Relaxed point defects in ScInO3 (Ibca)

Each is one defect in a periodic cell, named by the atoms that it adds and removes. Nearby atoms may have rearranged, and its site needn't be the most stable one. Unless it was free, the lattice is the bulk crystal's, which may come from another functional.

One O vacancy (In16O47Sc16, charge +2), loosely relaxed in r2SCAN:
79
Lattice="0 0 -9.9904 0 10.0201 0 10.0207 0 0" pbc="T T T"
In 7.483 5.343 -9.989
In 5.044 2.397 -9.74
In 10.014 7.523 -9.669
O 6.32 3.849 -8.855
O 1.57 6.202 -8.879
O 8.474 8.84 -8.865
O 3.459 1.303 -8.842
O 8.948 1.58 -8.771
O 1.267 3.486 -8.804
O 6.129 6.595 -8.754
O 3.927 8.529 -8.778
O 6.213 1.074 -8.426
O 8.848 6.079 -8.403
O 1.188 8.936 -8.4
Sc 7.503 2.489 -7.485
Sc 0.368 5.013 -7.488
Sc 2.5 7.523 -7.507
Sc 7.562 7.554 -7.503
Sc 4.692 10.019 -7.485
Sc 9.646 9.998 -7.501
Sc 2.353 2.333 -7.403
Sc 5.518 5.139 -7.386
O 3.825 5.973 -6.701
O 1.146 1.027 -6.552
O 8.846 3.909 -6.608
O 6.194 8.927 -6.591
O 3.904 1.548 -6.208
O 6.102 3.485 -6.201
O 1.113 6.529 -6.214
O 8.95 8.481 -6.214
O 8.432 1.191 -6.147
O 1.567 3.775 -6.126
O 6.624 6.232 -6.102
O 3.454 8.804 -6.133
In 9.983 2.487 -5.3
In 5.014 7.529 -5.33
In 2.538 0.303 -4.953
In 7.531 4.654 -4.969
In 2.497 5.313 -4.981
In 7.527 9.678 -4.989
In 0.009 7.505 -4.656
In 5.011 2.51 -4.639
O 6.587 1.194 -3.884
O 8.453 6.196 -3.872
O 1.572 8.821 -3.87
O 1.105 1.534 -3.78
O 8.922 3.464 -3.768
O 3.442 3.813 -3.813
O 3.924 6.535 -3.822
O 6.107 8.472 -3.784
O 3.846 1.095 -3.387
O 6.182 3.921 -3.379
O 1.175 6.093 -3.387
O 8.854 8.921 -3.404
Sc 2.496 2.474 -2.503
Sc 7.528 2.496 -2.506
Sc 4.67 5.031 -2.493
Sc 9.63 5.027 -2.505
Sc 2.509 7.538 -2.518
Sc 7.52 7.516 -2.499
Sc 0.351 10.007 -2.497
Sc 5.379 9.998 -2.521
O 1.118 3.881 -1.66
O 8.862 1.092 -1.597
O 6.174 6.114 -1.579
O 3.844 8.941 -1.599
O 6.123 1.516 -1.26
O 3.445 6.237 -1.151
O 8.924 6.544 -1.215
O 1.101 8.477 -1.22
O 1.584 1.188 -1.116
O 3.868 3.529 -1.062
O 8.423 3.805 -1.078
O 6.597 8.833 -1.138
In 0.012 2.495 -0.345
In 5.024 7.548 -0.338
In 2.332 4.773 -0.197
In 7.556 0.325 -0.027
In 2.519 9.696 -0.005

One O vacancy (In16O47Sc16, charge +1, atomic moments summing to 0.5 μB), loosely relaxed in r2SCAN:
79
Lattice="0 0 -9.9904 0 10.0201 0 10.0207 0 0" pbc="T T T"
In 5.015 2.487 -9.676
In 0.004 7.513 -9.663
O 3.435 1.249 -8.852
O 1.565 6.193 -8.869
O 8.461 8.836 -8.865
O 8.937 1.56 -8.774
O 1.161 3.451 -8.767
O 6.48 3.845 -8.848
O 6.115 6.577 -8.767
O 3.922 8.506 -8.785
O 6.193 1.091 -8.404
O 8.847 6.093 -8.398
O 1.181 8.933 -8.402
Sc 7.512 2.494 -7.488
Sc 0.361 5.011 -7.491
Sc 2.5 7.516 -7.509
Sc 7.539 7.539 -7.504
Sc 4.674 10.018 -7.494
Sc 9.652 10.002 -7.5
Sc 2.397 2.386 -7.439
Sc 5.458 5.085 -7.439
O 3.83 6.028 -6.663
O 1.162 1.055 -6.572
O 8.844 3.913 -6.592
O 6.188 8.928 -6.593
O 3.908 1.537 -6.211
O 6.096 3.476 -6.21
O 1.102 6.541 -6.214
O 8.936 8.477 -6.216
O 8.442 1.189 -6.134
O 1.566 3.793 -6.128
O 6.589 6.206 -6.125
O 3.444 8.811 -6.135
In 9.997 2.498 -5.311
In 5.008 7.527 -5.338
In 2.528 0.31 -4.964
In 7.527 4.662 -4.977
In 2.499 5.33 -4.999
In 7.517 9.681 -4.988
In 0.002 7.509 -4.655
In 5.006 2.506 -4.649
O 6.582 1.195 -3.868
O 3.438 3.818 -3.86
O 8.451 6.198 -3.87
O 1.569 8.822 -3.867
O 1.096 1.537 -3.785
O 8.932 3.467 -3.763
O 3.917 6.544 -3.817
O 6.1 8.478 -3.782
O 3.84 1.094 -3.395
O 6.186 3.921 -3.4
O 1.174 6.095 -3.403
O 8.848 8.926 -3.405
Sc 2.498 2.501 -2.505
Sc 7.516 2.504 -2.493
Sc 4.664 5.021 -2.51
Sc 9.666 5.017 -2.492
Sc 2.501 7.516 -2.505
Sc 7.517 7.517 -2.5
Sc 0.35 10.015 -2.499
Sc 5.369 10.016 -2.501
O 8.853 1.094 -1.597
O 1.172 3.922 -1.587
O 6.181 6.106 -1.592
O 3.838 8.931 -1.603
O 6.105 1.539 -1.217
O 3.926 3.475 -1.203
O 3.442 6.209 -1.151
O 8.929 6.552 -1.218
O 1.095 8.48 -1.22
O 1.576 1.192 -1.129
O 8.441 3.816 -1.103
O 6.586 8.832 -1.132
In 0.008 2.505 -0.346
In 5.011 7.524 -0.348
In 7.528 0.338 -0.013
In 2.504 4.682 -0.027
In 7.505 5.353 -0.007
In 2.513 9.69 -0.013

One Sc vacancy (In16O48Sc15, charge -3), loosely relaxed in r2SCAN:
79
Lattice="0 0 -9.9904 0 10.0201 0 10.0207 0 0" pbc="T T T"
In 7.51 0.345 -9.964
In 2.464 4.639 -9.955
In 7.555 5.347 -9.972
In 2.521 9.691 -9.975
In 4.968 2.537 -9.611
In 0.015 7.511 -9.628
O 3.645 1.067 -9.009
O 0.884 3.668 -8.912
O 6.657 3.803 -8.873
O 1.588 6.253 -8.86
O 8.443 8.812 -8.876
O 8.95 1.521 -8.769
O 6.136 6.553 -8.787
O 3.91 8.398 -8.778
O 3.975 4.145 -8.618
O 6.242 1.094 -8.373
O 8.853 6.123 -8.376
O 1.17 8.949 -8.413
Sc 9.689 0.011 -7.465
Sc 4.632 0.058 -7.508
Sc 7.518 2.505 -7.492
Sc 0.382 4.952 -7.474
Sc 5.346 4.999 -7.519
Sc 2.507 7.515 -7.491
Sc 7.517 7.515 -7.492
O 8.794 3.915 -6.61
O 3.844 6.079 -6.573
O 6.182 8.906 -6.607
O 1.038 0.865 -6.366
O 6.086 3.489 -6.215
O 1.104 6.632 -6.206
O 8.899 8.476 -6.198
O 8.38 1.207 -6.11
O 4.131 1.343 -6.071
O 6.593 6.217 -6.108
O 3.427 8.776 -6.123
O 1.369 3.943 -5.975
In 0.047 2.472 -5.372
In 4.998 7.516 -5.356
In 2.55 0.372 -5.03
In 7.525 4.664 -5.019
In 2.493 5.34 -5.009
In 7.482 9.683 -5.012
In 5.016 2.502 -4.654
In 0.023 7.559 -4.66
O 3.458 3.82 -3.878
O 8.452 6.206 -3.873
O 6.59 1.171 -3.819
O 8.92 3.45 -3.8
O 3.914 6.548 -3.783
O 6.095 8.474 -3.775
O 1.602 8.861 -3.837
O 1.094 1.556 -3.719
O 6.19 3.916 -3.404
O 1.16 6.144 -3.392
O 8.849 8.934 -3.394
O 3.837 1.09 -3.317
Sc 0.38 0.019 -2.496
Sc 5.362 0.014 -2.464
Sc 2.507 2.505 -2.497
Sc 7.518 2.505 -2.497
Sc 4.635 4.991 -2.496
Sc 9.673 4.996 -2.529
Sc 2.506 7.515 -2.497
Sc 7.517 7.515 -2.497
O 1.177 3.919 -1.678
O 8.846 1.093 -1.588
O 6.187 6.096 -1.599
O 3.854 8.885 -1.602
O 3.921 3.453 -1.274
O 6.116 1.559 -1.193
O 8.445 3.838 -1.175
O 3.412 6.169 -1.157
O 8.939 6.557 -1.22
O 1.1 8.482 -1.209
O 1.557 1.19 -1.115
O 6.583 8.824 -1.12
In 10.019 2.508 -0.34
In 4.992 7.471 -0.333

One Sc vacancy (In16O48Sc15, charge -2, atomic moments summing to 0.8 μB), loosely relaxed in r2SCAN:
79
Lattice="0 0 -9.9904 0 10.0201 0 10.0207 0 0" pbc="T T T"
In 7.519 0.344 -9.974
In 2.484 4.65 -9.962
In 7.543 5.349 -9.979
In 2.511 9.683 -9.979
In 4.988 2.556 -9.623
In 0.008 7.519 -9.634
O 3.647 1.079 -8.996
O 0.906 3.657 -8.896
O 6.654 3.808 -8.867
O 1.579 6.247 -8.866
O 8.445 8.817 -8.873
O 8.949 1.529 -8.766
O 6.128 6.558 -8.786
O 3.912 8.422 -8.777
O 3.969 4.131 -8.606
O 6.229 1.092 -8.383
O 8.847 6.123 -8.384
O 1.177 8.948 -8.406
Sc 4.651 0.032 -7.497
Sc 9.682 0.005 -7.467
Sc 7.518 2.505 -7.492
Sc 0.36 4.981 -7.49
Sc 5.354 5.004 -7.516
Sc 2.507 7.515 -7.492
Sc 7.516 7.516 -7.492
O 8.808 3.918 -6.6
O 3.838 6.082 -6.579
O 6.186 8.91 -6.6
O 1.047 0.878 -6.378
O 6.086 3.479 -6.217
O 1.102 6.607 -6.207
O 8.906 8.471 -6.199
O 8.381 1.2 -6.117
O 4.111 1.349 -6.086
O 6.59 6.213 -6.11
O 3.435 8.782 -6.12
O 1.372 3.927 -5.997
In 0.025 2.451 -5.36
In 5.006 7.512 -5.35
In 2.533 0.361 -5.022
In 7.517 4.665 -5.01
In 2.506 5.348 -5.005
In 7.492 9.679 -5.003
In 0.019 7.549 -4.657
In 5.02 2.505 -4.648
O 3.45 3.817 -3.885
O 8.453 6.203 -3.871
O 6.588 1.174 -3.825
O 8.925 3.453 -3.8
O 3.919 6.55 -3.782
O 6.096 8.475 -3.775
O 1.595 8.852 -3.84
O 1.092 1.555 -3.719
O 6.189 3.916 -3.401
O 1.167 6.129 -3.397
O 8.849 8.932 -3.394
O 3.835 1.088 -3.34
Sc 0.374 0.012 -2.494
Sc 5.363 0.009 -2.471
Sc 2.508 2.504 -2.496
Sc 7.518 2.504 -2.497
Sc 4.641 4.997 -2.499
Sc 9.672 5.001 -2.521
Sc 2.507 7.515 -2.497
Sc 7.517 7.516 -2.497
O 1.18 3.921 -1.651
O 8.847 1.093 -1.591
O 6.187 6.098 -1.598
O 3.847 8.901 -1.596
O 3.923 3.454 -1.274
O 6.112 1.556 -1.193
O 8.447 3.835 -1.168
O 3.42 6.179 -1.154
O 8.937 6.557 -1.219
O 1.096 8.481 -1.21
O 1.564 1.193 -1.107
O 6.582 8.828 -1.122
In 10.014 2.503 -0.344
In 4.995 7.483 -0.336

One In vacancy (In15O48Sc16, charge -3), relaxed in r2SCAN:
79
Lattice="0 0 -9.9904 0 10.0201 0 10.0207 0 0" pbc="T T T"
In 7.51 0.356 -9.971
In 2.515 4.655 -9.972
In 7.531 5.354 -9.962
In 2.492 9.676 -9.964
In 5.012 2.506 -9.638
In 0.001 7.516 -9.64
O 3.458 1.181 -8.874
O 6.567 3.829 -8.87
O 1.586 6.185 -8.854
O 8.438 8.846 -8.855
O 8.939 1.556 -8.796
O 1.085 3.455 -8.797
O 6.102 6.557 -8.771
O 3.92 8.474 -8.772
O 6.167 1.091 -8.41
O 3.857 3.92 -8.411
O 8.867 6.148 -8.418
O 1.156 8.882 -8.418
Sc 4.649 0.022 -7.485
Sc 5.374 4.99 -7.484
Sc 2.483 7.516 -7.483
Sc 7.54 7.516 -7.483
Sc 9.664 0.085 -7.43
Sc 2.43 2.489 -7.442
Sc 7.594 2.521 -7.439
Sc 0.361 4.927 -7.431
O 1.279 0.973 -6.726
O 8.746 4.038 -6.726
O 3.862 6.132 -6.602
O 6.162 8.9 -6.601
O 8.285 1.079 -6.266
O 1.742 3.932 -6.269
O 3.94 1.54 -6.197
O 6.085 3.471 -6.196
O 1.093 6.582 -6.194
O 8.929 8.449 -6.194
O 6.598 6.187 -6.108
O 3.425 8.844 -6.11
In 5.012 7.515 -5.348
In 2.414 0.396 -5.02
In 7.609 4.614 -5.019
In 2.507 5.343 -5.003
In 7.517 9.689 -5.002
In 5.012 2.505 -4.644
In 0.001 7.516 -4.639
O 6.584 1.186 -3.851
O 3.44 3.825 -3.854
O 8.442 6.227 -3.872
O 1.582 8.804 -3.871
O 3.924 6.55 -3.782
O 6.099 8.482 -3.782
O 1.147 1.473 -3.68
O 8.877 3.538 -3.68
O 3.86 1.09 -3.399
O 6.163 3.92 -3.398
O 1.181 6.1 -3.392
O 8.841 8.931 -3.389
Sc 0.368 0.037 -2.516
Sc 5.371 0.023 -2.493
Sc 2.45 2.483 -2.543
Sc 7.575 2.527 -2.541
Sc 4.652 4.988 -2.494
Sc 9.656 4.973 -2.515
Sc 2.501 7.517 -2.5
Sc 7.521 7.514 -2.499
O 8.844 1.09 -1.585
O 1.179 3.919 -1.586
O 6.181 6.101 -1.587
O 3.841 8.929 -1.589
O 6.098 1.537 -1.213
O 3.926 3.474 -1.214
O 8.919 6.565 -1.221
O 1.105 8.466 -1.22
O 1.567 1.186 -1.083
O 8.457 3.824 -1.081
O 3.439 6.202 -1.127
O 6.582 8.829 -1.123
In 0.002 2.504 -0.343
In 5.011 7.515 -0.338

One In vacancy (In15O48Sc16, charge -2, atomic moments summing to 0.8 μB), loosely relaxed in r2SCAN:
79
Lattice="0 0 -9.9904 0 10.0201 0 10.0207 0 0" pbc="T T T"
In 7.512 0.353 -9.987
In 2.511 4.659 -9.987
In 7.521 5.352 -9.975
In 2.501 9.677 -9.978
In 5.012 2.506 -9.65
In 0.001 7.516 -9.642
O 3.458 1.18 -8.869
O 6.565 3.83 -8.865
O 1.579 6.196 -8.855
O 8.443 8.835 -8.857
O 8.934 1.552 -8.8
O 1.09 3.459 -8.8
O 6.101 6.557 -8.767
O 3.921 8.475 -8.767
O 6.173 1.091 -8.404
O 3.851 3.921 -8.407
O 8.858 6.123 -8.398
O 1.165 8.91 -8.396
Sc 4.651 0.016 -7.482
Sc 9.635 0.058 -7.462
Sc 2.465 2.503 -7.473
Sc 7.562 2.509 -7.47
Sc 0.385 4.952 -7.463
Sc 5.372 4.995 -7.482
Sc 2.497 7.519 -7.477
Sc 7.526 7.511 -7.477
O 1.263 0.974 -6.726
O 8.759 4.037 -6.728
O 3.853 6.122 -6.591
O 6.171 8.91 -6.589
O 8.312 1.103 -6.26
O 1.714 3.908 -6.265
O 3.923 1.545 -6.2
O 6.101 3.467 -6.2
O 1.096 6.568 -6.196
O 8.927 8.462 -6.196
O 6.595 6.184 -6.107
O 3.428 8.848 -6.108
In 5.011 7.515 -5.334
In 2.439 0.386 -4.99
In 7.586 4.624 -4.993
In 2.499 5.343 -4.988
In 7.525 9.687 -4.984
In 5.012 2.506 -4.645
In 0.002 7.516 -4.638
O 6.588 1.186 -3.861
O 3.436 3.825 -3.864
O 8.441 6.232 -3.87
O 1.582 8.798 -3.869
O 3.921 6.549 -3.777
O 6.101 8.48 -3.776
O 1.15 1.472 -3.694
O 8.874 3.539 -3.695
O 3.867 1.095 -3.398
O 6.159 3.917 -3.397
O 1.178 6.099 -3.392
O 8.845 8.93 -3.39
Sc 0.37 0.038 -2.516
Sc 5.372 0.02 -2.491
Sc 2.448 2.486 -2.543
Sc 7.577 2.525 -2.542
Sc 4.652 4.99 -2.492
Sc 9.654 4.972 -2.516
Sc 2.5 7.515 -2.494
Sc 7.521 7.514 -2.494
O 8.847 1.09 -1.589
O 1.177 3.92 -1.589
O 6.18 6.101 -1.587
O 3.843 8.929 -1.59
O 6.099 1.538 -1.214
O 3.924 3.474 -1.214
O 8.919 6.562 -1.207
O 1.103 8.469 -1.208
O 1.569 1.189 -1.086
O 8.454 3.821 -1.084
O 3.439 6.203 -1.122
O 6.583 8.827 -1.119
In 0.002 2.504 -0.349
In 5.01 7.515 -0.338

One interstitial O atom (In16O49Sc16, charge -2), loosely relaxed in r2SCAN:
81
Lattice="0 0 -9.9904 0 10.0201 0 10.0207 0 0" pbc="T T T"
In 7.503 5.298 -9.98
In 2.551 9.689 -9.965
In 5.003 2.507 -9.664
In 0.013 7.509 -9.66
O 1.575 6.214 -8.858
O 8.474 8.8 -8.899
O 3.446 1.212 -8.829
O 1.047 3.514 -8.79
O 6.553 3.772 -8.825
O 6.114 6.512 -8.827
O 3.909 8.456 -8.796
O 8.902 1.511 -8.748
O 6.169 1.023 -8.591
O 3.807 3.946 -8.432
O 8.854 6.066 -8.433
O 1.179 8.931 -8.403
Sc 9.667 0.009 -7.497
Sc 2.461 2.521 -7.514
Sc 0.308 5.003 -7.485
Sc 5.355 5.021 -7.515
Sc 7.522 7.484 -7.524
Sc 2.529 7.558 -7.503
Sc 4.772 0.153 -7.334
Sc 7.303 2.306 -7.305
O 6.132 8.699 -6.764
O 1.17 1.09 -6.639
O 8.811 3.892 -6.571
O 3.817 6.114 -6.601
O 3.672 1.714 -6.157
O 6.028 3.649 -6.19
O 1.076 6.572 -6.209
O 8.89 8.473 -6.218
O 6.083 1.099 -6.091
O 8.628 1.161 -6.074
O 1.53 3.86 -6.129
O 6.617 6.201 -6.132
O 3.449 8.873 -6.111
In 5.018 7.497 -5.377
In 0.014 2.527 -5.339
In 7.416 9.74 -5.097
In 2.481 0.369 -5.01
In 7.522 4.679 -5.004
In 2.506 5.349 -5.005
In 5.09 2.415 -4.714
In 10.004 7.54 -4.664
O 3.444 3.82 -3.869
O 8.461 6.197 -3.865
O 1.576 8.845 -3.872
O 1.096 1.552 -3.772
O 8.953 3.49 -3.76
O 3.926 6.552 -3.8
O 6.11 8.476 -3.834
O 6.753 1.118 -3.638
O 3.879 1.091 -3.405
O 6.192 3.877 -3.407
O 1.177 6.117 -3.4
O 8.861 8.92 -3.391
Sc 5.411 0.021 -2.494
Sc 2.531 2.505 -2.512
Sc 7.533 2.511 -2.467
Sc 4.663 4.99 -2.531
Sc 9.678 5.013 -2.491
Sc 2.524 7.53 -2.512
Sc 7.522 7.525 -2.529
Sc 0.357 10.018 -2.498
O 8.892 1.094 -1.565
O 1.184 3.908 -1.599
O 6.188 6.089 -1.622
O 3.851 8.923 -1.611
O 6.092 1.577 -1.23
O 3.92 3.478 -1.231
O 3.441 6.197 -1.162
O 8.927 6.55 -1.223
O 1.112 8.483 -1.22
O 6.595 8.821 -1.154
O 1.601 1.19 -1.114
O 8.487 3.827 -1.1
In 10.015 2.487 -0.301
In 5.017 7.519 -0.345
In 7.544 0.328 -0.028
In 2.496 4.692 -0.012

One interstitial O atom (In16O49Sc16, charge -1, atomic moments summing to 0.9 μB), loosely relaxed in r2SCAN:
81
Lattice="0 0 -9.9904 0 10.0201 0 10.0207 0 0" pbc="T T T"
In 7.507 5.31 -9.976
In 2.537 9.685 -9.977
In 5.002 2.507 -9.683
In 0.016 7.505 -9.662
O 1.572 6.208 -8.854
O 8.476 8.804 -8.888
O 3.431 1.214 -8.842
O 8.908 1.513 -8.755
O 1.059 3.502 -8.783
O 6.556 3.779 -8.826
O 6.11 6.527 -8.801
O 3.918 8.465 -8.784
O 6.164 1.019 -8.612
O 3.816 3.94 -8.424
O 8.852 6.076 -8.415
O 1.184 8.929 -8.401
Sc 9.675 0 -7.501
Sc 2.465 2.535 -7.518
Sc 0.317 5.002 -7.482
Sc 5.356 5.016 -7.505
Sc 2.522 7.54 -7.499
Sc 7.543 7.487 -7.518
Sc 4.705 0.104 -7.425
Sc 7.345 2.336 -7.38
O 6.19 8.796 -6.69
O 1.174 1.098 -6.617
O 8.809 3.881 -6.582
O 3.826 6.114 -6.597
O 6.02 1.081 -6.169
O 3.747 1.682 -6.177
O 6.047 3.578 -6.181
O 1.082 6.563 -6.207
O 8.918 8.467 -6.218
O 8.564 1.151 -6.092
O 1.539 3.849 -6.126
O 6.597 6.203 -6.135
O 3.461 8.869 -6.119
In 5.016 7.505 -5.362
In 0.005 2.517 -5.343
In 2.488 0.36 -5.004
In 7.526 4.68 -5.004
In 2.509 5.348 -5.001
In 7.481 9.705 -5.024
In 10.016 7.53 -4.656
In 5.062 2.454 -4.647
O 3.445 3.821 -3.865
O 8.458 6.2 -3.868
O 1.578 8.842 -3.871
O 1.094 1.55 -3.777
O 8.951 3.485 -3.769
O 3.925 6.555 -3.793
O 6.108 8.479 -3.818
O 6.707 1.152 -3.701
O 3.865 1.089 -3.409
O 6.197 3.905 -3.399
O 1.18 6.111 -3.397
O 8.858 8.922 -3.389
Sc 0.362 0.001 -2.497
Sc 5.399 0.015 -2.491
Sc 2.514 2.509 -2.504
Sc 7.535 2.517 -2.473
Sc 4.66 5.005 -2.518
Sc 9.677 5.012 -2.492
Sc 2.52 7.527 -2.505
Sc 7.52 7.513 -2.513
O 8.883 1.097 -1.577
O 1.179 3.912 -1.596
O 6.188 6.092 -1.603
O 3.849 8.929 -1.603
O 6.093 1.578 -1.253
O 3.914 3.482 -1.23
O 8.928 6.549 -1.219
O 1.106 8.482 -1.22
O 6.593 8.822 -1.155
O 1.59 1.191 -1.118
O 8.477 3.826 -1.102
O 3.441 6.204 -1.149
In 10.016 2.494 -0.307
In 5.018 7.522 -0.341
In 7.546 0.322 -0.041
In 2.496 4.692 -0.012

One interstitial Sc atom (In16O48Sc17, charge +3), loosely relaxed in r2SCAN:
81
Lattice="0 0 -9.9904 0 10.0201 0 10.0207 0 0" pbc="T T T"
In 5.007 2.498 -9.665
In 10.012 7.51 -9.662
O 3.439 1.141 -8.871
O 8.986 1.514 -8.853
O 6.569 3.877 -8.911
O 1.55 6.179 -8.873
O 1.081 3.438 -8.765
O 6.09 6.587 -8.756
O 3.834 8.37 -8.843
O 8.434 8.834 -8.838
O 3.846 3.889 -8.385
O 8.833 6.096 -8.375
O 1.159 8.919 -8.395
O 6.205 1.172 -8.311
Sc 7.848 2.805 -7.808
Sc 4.472 9.832 -7.67
Sc 2.494 2.512 -7.514
Sc 0.41 5.036 -7.497
Sc 5.342 5.041 -7.511
Sc 2.454 7.459 -7.505
Sc 7.54 7.494 -7.501
Sc 9.685 9.997 -7.505
O 1.177 1.096 -6.571
O 8.91 3.966 -6.574
O 3.837 6.104 -6.59
O 6.166 9.138 -6.516
O 8.332 1.225 -6.212
Sc 6.265 1.259 -6.238
O 4.11 1.495 -6.18
O 6.182 3.347 -6.229
O 1.086 6.545 -6.214
O 8.951 8.478 -6.176
O 3.419 8.826 -6.191
O 1.623 3.81 -6.135
O 6.559 6.207 -6.129
In 0.034 2.523 -5.319
In 5 7.53 -5.321
In 2.514 0.324 -4.988
In 7.508 4.676 -4.985
In 2.494 5.383 -4.996
In 7.704 9.495 -4.802
In 0.039 7.464 -4.626
In 4.81 2.688 -4.463
O 6.522 1.173 -4.096
O 8.44 6.189 -3.866
O 1.587 8.823 -3.876
O 1.088 1.535 -3.78
O 8.908 3.451 -3.796
O 3.313 3.899 -3.772
O 3.92 6.572 -3.778
O 6.127 8.454 -3.759
O 3.81 1.121 -3.376
O 6.148 3.931 -3.401
O 1.173 6.089 -3.392
O 8.916 8.828 -3.289
Sc 7.521 2.522 -2.499
Sc 9.669 5.007 -2.501
Sc 4.619 5.054 -2.452
Sc 2.492 7.508 -2.497
Sc 7.508 7.456 -2.453
Sc 0.384 10.013 -2.49
Sc 5.327 9.991 -2.502
Sc 2.452 2.507 -2.447
O 8.827 1.086 -1.656
O 1.156 3.927 -1.58
O 6.174 6.087 -1.583
O 3.832 8.933 -1.608
O 6.102 1.516 -1.24
O 3.914 3.456 -1.204
O 8.936 6.528 -1.207
O 1.082 8.463 -1.219
O 1.554 1.181 -1.125
O 8.416 3.801 -1.134
O 3.426 6.198 -1.127
O 6.568 8.817 -1.126
In 0.018 2.507 -0.407
In 5.004 7.497 -0.373
In 7.529 0.315 -0.039
In 2.504 4.662 0
In 7.515 5.392 -0.028
In 2.457 9.655 -0.041

One interstitial Sc atom (In16O48Sc17, charge +2, atomic moments summing to 0.7 μB), loosely relaxed in r2SCAN:
81
Lattice="0 0 -9.9904 0 10.0201 0 10.0207 0 0" pbc="T T T"
In 2.504 4.664 -9.987
In 5.006 2.494 -9.667
In 10.012 7.511 -9.659
O 3.433 1.144 -8.883
O 8.992 1.496 -8.854
O 6.549 3.875 -8.917
O 1.548 6.18 -8.871
O 1.086 3.439 -8.764
O 6.091 6.583 -8.756
O 3.828 8.374 -8.841
O 8.437 8.828 -8.84
O 3.84 3.891 -8.382
O 8.833 6.106 -8.37
O 1.159 8.921 -8.393
O 6.205 1.165 -8.338
Sc 7.85 2.807 -7.819
Sc 4.486 9.846 -7.667
Sc 2.499 2.506 -7.511
Sc 0.401 5.027 -7.499
Sc 5.341 5.036 -7.51
Sc 2.455 7.462 -7.504
Sc 7.53 7.506 -7.495
Sc 9.682 9.996 -7.502
O 1.178 1.09 -6.573
O 8.908 3.973 -6.571
O 3.835 6.101 -6.592
O 6.176 9.135 -6.525
O 8.338 1.237 -6.222
Sc 6.278 1.272 -6.247
O 4.09 1.487 -6.203
O 6.182 3.359 -6.238
O 1.088 6.538 -6.215
O 8.956 8.475 -6.176
O 3.421 8.819 -6.192
O 1.62 3.803 -6.133
O 6.556 6.212 -6.13
In 0.023 2.515 -5.315
In 5.007 7.539 -5.325
In 2.519 0.32 -4.992
In 7.506 4.678 -4.986
In 2.497 5.378 -4.999
In 7.729 9.52 -4.782
In 0.04 7.459 -4.626
In 4.799 2.697 -4.473
O 6.514 1.195 -4.099
O 8.442 6.188 -3.865
O 1.59 8.82 -3.875
O 1.096 1.532 -3.776
O 8.909 3.457 -3.789
O 3.301 3.905 -3.756
O 3.924 6.572 -3.778
O 6.136 8.458 -3.757
O 3.804 1.116 -3.372
O 6.151 3.944 -3.387
O 1.177 6.087 -3.388
O 8.93 8.802 -3.263
Sc 7.517 2.519 -2.509
Sc 9.666 5.004 -2.502
Sc 7.506 7.45 -2.453
Sc 2.497 7.508 -2.498
Sc 0.383 10.013 -2.491
Sc 5.333 9.996 -2.514
Sc 2.452 2.503 -2.444
Sc 4.622 5.053 -2.447
O 8.827 1.084 -1.657
O 1.154 3.925 -1.576
O 6.174 6.088 -1.573
O 3.835 8.935 -1.611
O 6.102 1.514 -1.252
O 3.911 3.458 -1.202
O 8.935 6.521 -1.204
O 1.087 8.461 -1.219
O 1.546 1.182 -1.123
O 8.413 3.798 -1.139
O 3.427 6.201 -1.123
O 6.567 8.814 -1.13
In 0.007 2.508 -0.398
In 5.006 7.503 -0.366
In 7.524 0.311 -0.037
In 7.517 5.38 -0.018
In 2.457 9.655 -0.041

One interstitial In atom (In17O48Sc16, charge +3), loosely relaxed in r2SCAN:
81
Lattice="0 0 -9.9904 0 10.0201 0 10.0207 0 0" pbc="T T T"
In 2.503 4.665 -9.986
In 4.999 2.501 -9.673
In 10.011 7.509 -9.658
O 3.426 1.142 -8.875
O 6.573 3.863 -8.905
O 1.549 6.181 -8.872
O 8.982 1.514 -8.846
O 1.075 3.442 -8.765
O 6.088 6.582 -8.762
O 3.831 8.361 -8.849
O 8.442 8.833 -8.84
O 6.182 1.142 -8.372
O 3.846 3.892 -8.392
O 8.833 6.093 -8.376
O 1.165 8.918 -8.395
Sc 7.849 2.799 -7.797
Sc 4.463 9.825 -7.688
Sc 2.491 2.518 -7.514
Sc 0.405 5.033 -7.498
Sc 5.341 5.043 -7.51
Sc 2.451 7.458 -7.501
Sc 7.533 7.496 -7.5
Sc 9.691 9.994 -7.502
O 1.18 1.097 -6.57
O 8.905 3.964 -6.573
O 3.836 6.106 -6.589
O 6.166 9.076 -6.559
In 6.239 1.238 -6.235
O 8.382 1.204 -6.19
O 4.056 1.526 -6.181
O 6.154 3.4 -6.209
O 1.084 6.545 -6.214
O 8.954 8.469 -6.171
O 3.423 8.833 -6.194
O 1.617 3.815 -6.129
O 6.561 6.208 -6.127
In 0.036 2.525 -5.316
In 5.004 7.531 -5.328
In 2.516 0.325 -4.99
In 7.508 4.682 -4.982
In 2.493 5.388 -5
In 7.723 9.503 -4.795
In 0.044 7.46 -4.624
In 4.809 2.705 -4.458
O 6.546 1.171 -4.045
O 8.442 6.192 -3.866
O 1.59 8.825 -3.877
O 1.093 1.535 -3.779
O 8.909 3.456 -3.797
O 3.299 3.912 -3.763
O 3.925 6.576 -3.781
O 6.138 8.457 -3.774
O 3.82 1.128 -3.382
O 6.148 3.937 -3.386
O 1.175 6.089 -3.389
O 8.928 8.82 -3.274
Sc 7.523 2.517 -2.497
Sc 9.665 5.004 -2.501
Sc 2.5 7.512 -2.5
Sc 7.509 7.453 -2.452
Sc 0.388 10.017 -2.488
Sc 5.34 9.997 -2.507
Sc 2.45 2.506 -2.445
Sc 4.616 5.061 -2.446
O 8.833 1.084 -1.651
O 1.156 3.928 -1.576
O 6.177 6.086 -1.581
O 3.835 8.938 -1.611
O 6.104 1.517 -1.24
O 3.911 3.459 -1.208
O 8.936 6.527 -1.206
O 1.084 8.461 -1.219
O 1.553 1.183 -1.123
O 8.417 3.8 -1.13
O 3.422 6.201 -1.125
O 6.568 8.815 -1.13
In 0.015 2.506 -0.4
In 5.007 7.495 -0.376
In 7.539 0.307 -0.046
In 7.514 5.386 -0.021
In 2.456 9.653 -0.044
